Relaxed structures from a DFT study of Te on As's site at the As core of the 90° Shockley partial in GaAs (F-43m)

They can include metastable forms and reference structures, such as a clean host or a free molecule. Learned potentials proposed many of the starting structures, and made any amorphous part.

The defect in the dipole's cell (As287Ga288Te, charge -1), relaxed in r2SCAN:
576
Lattice="19.6274 -19.6999 0.0151 21.968 19.6999 -0.0305 0 0 16.0337" pbc="T T T"
As 22.62 -13.538 0.006
As 10.973 -10.276 0.01
As 17.963 -10.257 0.006
As 24.877 -10.233 0.003
Ga 20.285 -9.438 0.006
As 20.322 -6.981 0.009
As 27.202 -6.986 0.007
Ga 15.7 -6.151 0
Ga 22.64 -6.153 0.008
Ga 29.507 -6.205 0.021
Ga 8.598 -6.118 0.012
As 29.572 -3.759 0.034
As 36.272 -3.841 0.022
As 8.508 -3.661 0.013
As 15.83 -3.693 -0.003
As 22.757 -3.697 0.012
Ga 3.819 -2.864 0.007
Ga 18.19 -2.878 0.005
Ga 25.073 -2.86 0.008
As 18.526 -0.433 0.006
As 25.351 -0.408 0.009
Ga 1.126 0.417 0.016
Ga 20.846 0.415 -0.004
As 35.424 2.809 0.001
As 21.131 2.864 0.004
As 28.094 2.865 0.017
As 14.354 2.997 -0.007
Ga 16.637 3.743 0.002
Ga 23.459 3.704 0.008
As 30.566 6.11 0.026
As 16.709 6.177 0.004
As 23.575 6.16 0.002
Ga 32.915 6.925 -0.017
Ga 19.003 6.981 -0.002
Ga 25.903 6.982 0.007
As 19.026 9.426 -0.004
As 25.943 9.442 -0.004
Ga 14.43 10.201 0.017
Ga 21.322 10.258 -0.011
Ga 28.269 10.265 0.003
As 14.408 12.637 0.047
As 21.288 12.712 -0.02
As 28.248 12.729 -0.013
Ga 16.703 13.425 0
Ga 23.588 13.542 -0.021
Ga 18.877 16.782 -0.023
As 3.464 -0.414 0.073
Ga 7.912 0.4 0.055
Ga 36.026 0.407 0.06
Ga 30.497 3.626 0.064
Ga 31.873 -3.002 0.15
Ga 13.886 0.614 0.273
As 32.267 -0.595 0.446
Ga 11.642 0.609 1.306
As 34.637 -0.583 1.761
Ga 12.179 -6.057 1.94
As 12.243 -3.573 1.851
As 10.964 2.93 1.896
Ga 8.702 7.017 1.946
As 16.975 -16.823 1.999
Ga 19.278 -15.987 2.009
As 19.164 -13.535 2.008
As 26.043 -13.502 1.989
Ga 14.455 -12.757 2.011
Ga 21.471 -12.715 2.008
As 14.459 -10.272 2.005
As 21.437 -10.261 2.008
As 28.307 -10.252 1.99
Ga 30.618 -9.503 2.002
Ga 9.814 -9.399 2.019
Ga 16.794 -9.442 2.013
Ga 23.739 -9.431 2.01
As 30.613 -7.078 2.009
As 16.838 -6.973 2.02
As 23.768 -6.981 2.011
As 9.831 -6.904 2.009
Ga 19.175 -6.159 2.016
Ga 26.074 -6.169 2.008
As 5.033 -3.667 2.019
As 19.3 -3.7 2.025
As 26.162 -3.716 2.009
Ga 35.099 -2.984 1.983
Ga 21.636 -2.864 2.017
Ga 28.464 -2.917 2.018
Ga 14.685 -2.816 1.982
As 28.704 -0.461 1.976
As 21.913 -0.413 2.026
Ga 17.496 0.402 2.038
Ga 24.242 0.436 2.008
Ga 39.332 0.43 1.985
As 4.236 2.873 1.996
As 17.71 2.858 2.008
As 24.6 2.879 2.018
Ga 34.12 3.556 1.996
Ga 20.012 3.689 2.012
Ga 26.966 3.694 2.032
Ga 6.49 3.757 1.96
Ga 13.207 3.817 1.97
As 20.125 6.144 2.004
As 34.084 6.061 1.985
As 13.266 6.236 2.001
As 27.067 6.159 2.016
Ga 15.572 6.975 2.007
Ga 22.431 6.983 2.006
Ga 29.419 6.952 2.037
As 15.583 9.409 2.015
As 22.473 9.441 1.997
As 29.455 9.438 2.009
Ga 17.877 10.218 2.007
Ga 24.785 10.274 1.998
As 17.85 12.659 2.007
As 24.765 12.734 1.988
Ga 20.128 13.512 1.988
Ga 27.083 13.573 1.994
As 20.031 15.965 1.978
Ga 22.305 16.81 1.975
As 22.005 19.269 1.988
Ga 32.898 -6.288 2.088
Ga 7.353 -2.791 2.059
As 15.206 -0.405 2.064
Ga 4.659 0.426 2.062
As 31.673 2.745 2.084
As 32.859 -3.859 2.179
As 7.04 -0.337 2.201
Ga 31.003 0.339 2.314
As 11.755 -0.364 3.635
Ga 35.734 0.408 3.829
Ga 11.195 -2.754 3.912
As 38.119 -0.432 3.904
Ga 9.854 3.805 3.925
As 9.843 6.237 3.943
As 20.437 -16.824 4.013
Ga 22.728 -15.993 4.018
As 15.671 -13.547 4.008
As 22.616 -13.543 4.013
Ga 17.993 -12.722 4.011
Ga 24.907 -12.718 4.008
As 10.977 -10.267 4.019
As 17.969 -10.263 4.012
As 24.865 -10.273 4.01
Ga 27.161 -9.473 4.001
Ga 13.301 -9.394 4.001
Ga 20.288 -9.443 4.013
As 20.328 -6.986 4.015
As 27.16 -7.041 4.011
As 13.323 -6.904 3.981
Ga 29.47 -6.325 4.01
Ga 22.642 -6.154 4.014
Ga 15.68 -6.116 4.023
Ga 8.678 -6.004 4.021
As 29.459 -3.913 4.002
As 36.246 -3.765 3.993
As 22.76 -3.7 4.016
As 15.776 -3.65 4.035
As 8.706 -3.495 4.027
Ga 3.798 -2.875 4.014
Ga 18.158 -2.858 4.029
Ga 25.074 -2.871 4.013
As 3.464 -0.42 4.019
As 25.33 -0.418 4.012
Ga 1.152 0.425 4
Ga 27.638 0.399 3.962
As 28.131 2.83 4.035
As 35.412 2.849 3.975
As 14.278 2.866 3.96
As 21.137 2.866 4.019
As 7.57 3 3.99
Ga 16.575 3.672 4.005
Ga 23.464 3.709 4.019
Ga 37.745 3.694 3.966
As 16.679 6.125 4.008
As 23.585 6.169 4.01
Ga 18.979 6.946 4.008
Ga 32.929 6.938 3.997
Ga 12.135 7.019 4.004
Ga 25.913 7.001 4.012
As 12.13 9.445 4.01
As 19.017 9.396 4.004
As 25.965 9.468 4.002
Ga 14.441 10.192 4.023
Ga 21.311 10.243 4.001
Ga 28.298 10.31 4.003
As 14.428 12.62 4.048
As 21.283 12.698 3.992
As 28.309 12.792 3.992
Ga 16.692 13.483 3.998
Ga 23.581 13.53 3.99
As 23.473 15.984 3.981
Ga 18.864 16.816 3.962
As 18.498 -0.413 4.095
Ga 14.053 0.392 4.052
Ga 20.836 0.417 4.059
Ga 30.564 3.591 4.094
As 30.586 6.088 4.053
Ga 31.677 -3.043 4.187
Ga 8.077 0.613 4.286
As 31.159 -0.639 4.673
Ga 10.313 0.602 5.329
As 28.892 -0.61 5.798
As 34.824 -0.481 5.864
Ga 39.27 0.418 5.925
As 10.935 2.927 5.907
As 16.956 -16.828 6.007
Ga 19.267 -15.998 6.016
As 19.157 -13.542 6.019
As 26.041 -13.5 6.027
Ga 14.501 -12.709 6.012
Ga 21.466 -12.723 6.02
As 21.432 -10.267 6.02
As 28.309 -10.254 6.005
As 14.483 -10.239 6.002
Ga 30.611 -9.476 6.031
Ga 9.816 -9.395 6.023
Ga 16.814 -9.428 6.015
Ga 23.734 -9.439 6.014
As 16.856 -6.968 6.012
As 23.761 -6.99 6.02
As 30.607 -7.047 6.038
As 9.83 -6.903 6.024
Ga 19.191 -6.156 6.02
Ga 26.067 -6.192 6.018
Ga 12.177 -6.056 6.006
As 5.01 -3.696 6.009
As 19.321 -3.701 6.019
As 26.139 -3.746 6.022
As 12.231 -3.569 6.006
Ga 28.442 -3.012 5.994
Ga 21.658 -2.867 6.026
Ga 35.091 -2.946 5.98
Ga 7.316 -2.812 6.011
As 21.981 -0.42 6.04
Ga 24.301 0.437 6.035
As 4.231 2.88 6.012
As 17.684 2.856 6.019
As 24.61 2.884 6.022
Ga 13.226 3.715 5.974
Ga 20 3.678 6.018
Ga 26.969 3.699 6.011
Ga 34.227 3.679 6.016
Ga 6.495 3.76 6.019
As 20.118 6.135 6.013
As 34.148 6.146 5.999
As 13.252 6.164 5.994
As 27.069 6.163 6.015
Ga 15.554 6.947 6.01
Ga 8.706 7.008 5.965
Ga 22.426 6.975 6.011
Ga 29.415 6.975 6.027
As 15.579 9.385 6.019
As 22.469 9.432 6.005
As 29.453 9.454 6.009
Ga 17.87 10.213 6
Ga 24.782 10.262 6.004
As 17.849 12.659 5.986
As 24.757 12.719 5.994
Ga 20.124 13.524 5.989
Ga 27.071 13.552 5.99
As 20.021 15.981 5.97
Ga 22.3 16.825 5.978
As 21.995 19.285 5.962
Ga 32.908 -6.295 6.062
As 32.879 -3.866 6.111
Ga 14.642 -2.786 6.063
As 6.763 -0.401 6.093
Ga 4.486 0.419 6.053
Ga 17.315 0.412 6.092
As 31.901 2.813 6.107
As 14.923 -0.336 6.207
Ga 32.581 0.423 6.336
As 10.203 -0.388 7.638
Ga 35.936 0.373 7.846
Ga 10.82 -2.776 7.913
Ga 9.868 3.776 7.928
As 20.427 -16.825 8.024
Ga 22.718 -15.994 8.026
As 15.673 -13.539 8.021
As 22.62 -13.537 8.025
Ga 17.994 -12.715 8.026
Ga 24.903 -12.674 8.019
As 10.98 -10.254 8.03
As 17.969 -10.253 8.025
As 24.879 -10.231 8.02
Ga 13.313 -9.42 8.012
Ga 20.29 -9.435 8.026
Ga 27.183 -9.427 8.009
As 20.331 -6.976 8.029
As 27.207 -6.98 8.024
As 13.357 -6.946 7.99
Ga 29.513 -6.189 8.041
Ga 8.6 -6.118 8.03
Ga 15.707 -6.143 8.02
Ga 22.65 -6.149 8.029
As 36.251 -3.808 7.961
As 8.509 -3.66 8.032
As 15.837 -3.687 8.018
As 22.779 -3.69 8.032
As 29.57 -3.735 8.036
Ga 3.82 -2.863 8.024
Ga 18.198 -2.872 8.029
Ga 25.103 -2.859 8.031
As 18.539 -0.429 8.033
As 25.518 -0.417 7.97
As 38.241 -0.442 7.954
Ga 1.126 0.418 8.031
Ga 20.866 0.414 8.03
Ga 27.917 0.422 7.965
As 35.434 2.812 8.002
As 7.625 2.882 8
As 21.134 2.864 8.023
As 28.181 2.866 7.989
As 14.351 2.997 8.011
Ga 16.633 3.745 8.021
Ga 23.463 3.703 8.021
Ga 37.743 3.7 7.995
As 30.593 6.117 8.02
As 9.836 6.21 7.965
As 16.706 6.179 8.021
As 23.576 6.16 8.018
Ga 12.133 6.988 7.996
Ga 19 6.981 8.013
Ga 25.905 6.98 8.017
Ga 32.934 6.955 8.005
As 12.128 9.42 8.01
As 19.027 9.425 8.006
As 25.945 9.441 8.011
Ga 14.436 10.183 8.022
Ga 21.321 10.261 8.005
Ga 28.27 10.269 8.013
As 14.421 12.612 8.041
As 21.289 12.715 7.995
As 28.248 12.731 8.002
Ga 16.698 13.451 7.982
Ga 23.589 13.544 7.996
As 23.485 15.999 7.984
Ga 18.864 16.794 7.974
As 3.464 -0.412 8.089
Ga 7.914 0.401 8.075
Ga 30.586 3.632 8.063
Ga 31.891 -3.026 8.168
Ga 13.881 0.615 8.293
As 32.434 -0.629 8.568
Ga 11.639 0.611 9.325
As 34.726 -0.649 9.697
As 12.244 -3.572 9.87
As 10.962 2.931 9.914
As 16.969 -16.827 10.022
Ga 19.274 -15.988 10.03
As 19.163 -13.536 10.029
As 26.043 -13.499 10.007
Ga 14.46 -12.754 10.026
Ga 21.471 -12.713 10.028
As 14.464 -10.269 10.023
As 21.442 -10.257 10.027
As 28.303 -10.247 10.011
Ga 30.608 -9.486 10.027
Ga 9.818 -9.396 10.041
Ga 16.799 -9.438 10.031
Ga 23.745 -9.423 10.029
As 30.603 -7.056 10.041
As 16.845 -6.969 10.038
As 23.783 -6.971 10.031
As 9.832 -6.902 10.03
Ga 19.184 -6.154 10.035
Ga 26.09 -6.152 10.029
Ga 12.181 -6.055 9.96
As 5.03 -3.667 10.037
As 19.32 -3.694 10.044
As 26.2 -3.697 10.035
Ga 35.109 -3.066 9.971
Ga 21.663 -2.858 10.037
Ga 14.686 -2.815 10
As 22.001 -0.412 10.029
As 28.838 -0.446 10.038
Ga 24.373 0.421 10.003
Ga 39.302 0.423 9.969
As 4.236 2.874 10.015
As 17.709 2.863 10.025
As 24.627 2.874 10.014
Ga 34.119 3.557 10
Ga 20.012 3.694 10.027
Ga 26.992 3.676 10.015
Ga 6.489 3.759 9.978
Ga 13.205 3.818 9.988
As 20.123 6.148 10.02
As 27.079 6.147 10.013
As 34.094 6.064 10.001
As 13.265 6.237 10.019
Ga 8.7 7.021 9.966
Ga 15.571 6.977 10.025
Ga 22.431 6.984 10.02
Ga 29.424 6.963 10.028
As 15.582 9.409 10.031
As 22.471 9.443 10.013
As 29.456 9.445 10.014
Ga 17.875 10.219 10.01
Ga 24.785 10.273 10.013
As 17.847 12.661 9.993
As 24.764 12.733 10.005
Ga 20.124 13.515 9.998
Ga 27.082 13.572 10.01
As 20.022 15.968 9.978
Ga 22.297 16.813 9.984
As 21.984 19.271 9.99
Ga 32.911 -6.344 10.079
Ga 28.513 -2.896 10.054
Ga 7.351 -2.791 10.078
As 15.205 -0.404 10.081
Ga 4.655 0.427 10.081
Ga 17.495 0.405 10.055
As 31.677 2.798 10.106
As 32.885 -3.941 10.16
As 7.038 -0.337 10.219
Ga 31.125 0.388 10.338
As 11.753 -0.364 11.652
Ga 35.761 0.379 11.768
Ga 11.193 -2.754 11.93
As 38.135 -0.442 11.916
Ga 9.853 3.806 11.942
As 20.437 -16.823 12.031
Ga 22.729 -15.989 12.036
As 15.657 -13.564 12.027
As 22.621 -13.536 12.031
Ga 17.983 -12.73 12.031
Ga 24.912 -12.705 12.026
As 10.979 -10.277 12.04
As 17.966 -10.269 12.03
As 24.879 -10.254 12.029
Ga 13.299 -9.4 12.02
Ga 20.288 -9.443 12.031
Ga 27.175 -9.437 12.021
As 20.336 -6.984 12.033
As 27.194 -6.994 12.034
As 13.324 -6.908 11.999
Ga 29.496 -6.216 12.045
Ga 15.68 -6.118 12.039
Ga 22.653 -6.146 12.034
Ga 8.676 -6.004 12.039
As 36.275 -3.821 11.98
As 15.78 -3.65 12.05
As 22.789 -3.691 12.037
As 8.704 -3.496 12.044
Ga 3.791 -2.876 12.029
Ga 18.163 -2.856 12.04
Ga 25.113 -2.856 12.044
As 3.451 -0.421 12.032
As 25.432 -0.408 12.045
Ga 1.134 0.422 12.009
Ga 20.864 0.415 12.047
As 35.378 2.806 11.989
As 14.279 2.866 11.976
As 21.146 2.866 12.025
As 28.122 2.869 12.048
As 7.57 3 12.007
Ga 16.575 3.677 12.022
Ga 23.477 3.702 12.022
Ga 37.718 3.675 11.99
As 16.678 6.131 12.028
As 9.842 6.237 11.96
As 23.59 6.164 12.018
Ga 32.928 6.922 12.019
Ga 12.133 7.02 12.02
Ga 18.978 6.953 12.023
Ga 25.92 6.991 12.016
As 12.128 9.445 12.024
As 19.012 9.404 12.017
As 25.967 9.461 12.012
Ga 14.441 10.188 12.045
Ga 21.308 10.245 12.016
Ga 28.298 10.305 12.017
As 21.276 12.7 12.006
As 28.308 12.788 12.008
Ga 16.703 13.439 12
Ga 23.575 13.531 12.006
As 23.463 15.985 11.994
Ga 18.874 16.804 11.976
As 29.551 -3.779 12.061
Ga 31.816 -2.946 12.135
As 18.516 -0.412 12.097
Ga 14.051 0.392 12.067
Ga 27.775 0.425 12.062
Ga 30.513 3.661 12.098
As 30.572 6.133 12.054
As 14.426 12.61 12.07
As 32.27 -0.579 12.214
Ga 8.075 0.612 12.303
Ga 10.311 0.601 13.345
Ga 39.263 0.416 13.946
As 10.936 2.926 13.923
As 16.947 -16.831 14.025
Ga 19.262 -16 14.032
As 19.157 -13.543 14.036
As 26.042 -13.499 14.043
Ga 14.453 -12.764 14.029
Ga 21.467 -12.719 14.036
As 14.46 -10.279 14.018
As 21.438 -10.261 14.037
As 28.308 -10.253 14.021
Ga 16.796 -9.45 14.03
Ga 30.608 -9.473 14.041
Ga 9.815 -9.401 14.04
Ga 23.742 -9.424 14.03
As 16.847 -6.985 14.027
As 23.779 -6.971 14.039
As 9.829 -6.908 14.04
Ga 19.183 -6.164 14.033
Ga 26.088 -6.15 14.039
Ga 12.175 -6.059 14.022
As 5.006 -3.699 14.024
As 19.316 -3.708 14.03
As 12.23 -3.571 14.021
Ga 35.164 -3.155 14.022
Ga 21.653 -2.87 14.033
Ga 7.312 -2.812 14.027
Te 34.802 -0.55 14.01
As 21.972 -0.422 14.039
Ga 24.288 0.436 14.027
As 4.232 2.879 14.028
As 17.689 2.857 14.031
As 24.601 2.883 14.036
Ga 34.108 3.513 14.036
Ga 13.227 3.713 13.989
Ga 20.006 3.679 14.026
Ga 26.953 3.711 14.042
Ga 6.495 3.761 14.035
As 34.095 6.035 14.018
As 20.12 6.138 14.026
As 13.253 6.162 14.008
As 27.062 6.171 14.033
Ga 8.706 7.009 13.98
Ga 15.553 6.953 14.032
Ga 22.431 6.971 14.023
As 15.575 9.393 14.047
As 22.469 9.43 14.018
As 29.45 9.455 14.03
Ga 17.87 10.211 14.022
Ga 24.782 10.257 14.017
As 17.844 12.655 14.015
As 24.754 12.716 14.008
Ga 20.121 13.519 14.009
Ga 27.069 13.548 14.006
As 20.018 15.977 13.993
Ga 22.297 16.824 13.998
As 21.99 19.284 13.983
As 30.604 -7.046 14.051
Ga 32.901 -6.291 14.085
As 32.876 -3.873 14.128
As 26.199 -3.696 14.054
Ga 28.511 -2.884 14.063
Ga 14.641 -2.787 14.076
As 6.757 -0.401 14.108
As 28.863 -0.444 14.095
Ga 4.479 0.417 14.066
Ga 17.319 0.412 14.094
As 31.676 2.764 14.109
Ga 29.407 6.979 14.052
As 14.926 -0.337 14.218
Ga 31.258 0.305 14.214
As 10.202 -0.389 15.653
Ga 10.819 -2.777 15.928
Ga 9.869 3.774 15.943
As 20.428 -16.827 16.038
Ga 22.718 -15.995 16.041
As 15.665 -13.54 16.037
Ga 17.989 -12.716 16.04
Ga 24.902 -12.676 16.034
Ga 13.304 -9.434 16.025
Ga 27.181 -9.431 16.025
As 13.352 -6.957 16.004
As 38.293 -0.45 16.008
Ga 27.673 0.431 16.009
As 7.626 2.881 16.015
Ga 37.735 3.706 16.008
As 9.838 6.209 15.979
Ga 12.136 6.984 16.008
As 12.131 9.415 16.017
As 23.485 15.997 16.002
